Relaxed structures from a DFT study of an adlayer of atomic H on Al/Co-terminated CoAl(110)

They can include metastable forms and reference structures, such as a clean host or a free molecule. Learned potentials proposed many of the starting structures, and made any amorphous part.

A slab (Al32Co32H21), relaxed in rev-vdW-DF2 with the first 32 atoms held:
85
Lattice="9.8332 0 0 -3.2777 9.2708 0 0 0 22.5" pbc="T T F"
Al 0 0 6
Co 2.458 0 6
Al 4.917 0 6
Co 7.375 0 6
Co -0.819 2.318 6
Al 1.639 2.318 6
Co 4.097 2.318 6
Al 6.555 2.318 6
Al -1.639 4.635 6
Co 0.819 4.635 6
Al 3.278 4.635 6
Co 5.736 4.635 6
Co -2.458 6.953 6
Al 0 6.953 6
Co 2.458 6.953 6
Al 4.917 6.953 6
Co 0.819 1.159 8.007
Al 3.278 1.159 8.007
Co 5.736 1.159 8.007
Al 8.194 1.159 8.007
Al 0 3.477 8.007
Co 2.458 3.477 8.007
Al 4.917 3.477 8.007
Co 7.375 3.477 8.007
Co -0.819 5.794 8.007
Al 1.639 5.794 8.007
Co 4.097 5.794 8.007
Al 6.555 5.794 8.007
Al -1.639 8.112 8.007
Co 0.819 8.112 8.007
Al 3.278 8.112 8.007
Co 5.736 8.112 8.007
Al 4.902 0.007 9.978
Al 1.633 2.325 9.982
Co 4.087 2.32 10.026
Al 6.547 2.329 9.968
Co 9.008 2.314 10.005
Al -1.639 4.649 10.006
Co 0.826 4.648 10.036
Al 3.28 4.613 9.97
Al -0.001 6.946 10.006
Al 4.922 6.95 10
Co 2.444 6.971 10.023
Co -0.828 9.263 10.031
Co 4.089 9.268 10.019
Al 6.547 9.262 9.978
Co 5.733 4.669 10.08
Co 7.357 6.933 10.084
H 2.546 5.983 11.258
Co 0.81 1.159 11.929
Co 5.725 1.184 11.929
Co 7.358 3.447 11.924
Al 8.18 1.18 12.039
Al -0.016 3.448 12.004
Co 2.437 3.443 11.986
Al 4.905 3.466 12.039
Co -0.764 5.773 12.034
Al -1.658 8.124 12.032
Co 0.835 8.166 12.019
Al 3.244 8.176 12.012
Co 5.721 8.158 12.009
Al 3.259 1.163 12.056
Co 3.95 5.772 12.054
Al 6.602 5.755 12.47
H 0.233 6.836 12.707
H 4.834 7 12.702
H 1.552 0.631 13.144
H 6.495 0.673 13.133
H 0.085 1.74 13.132
H 5.031 1.756 13.149
H 3.229 2.856 13.149
H 8.067 2.86 13.139
H 6.576 3.86 13.146
Al 1.598 5.551 13.084
H -0.394 4.901 13.232
H 4.612 5.002 13.171
H -1.53 6.309 13.221
H 6.625 7.823 13.178
H 1.809 7.904 13.177
H 0.135 8.825 13.206
H 5.128 8.895 13.202
H 1.634 3.688 13.26
H 3.313 6.22 13.355
H 6.438 5.779 14.09
H 1.477 5.727 14.666
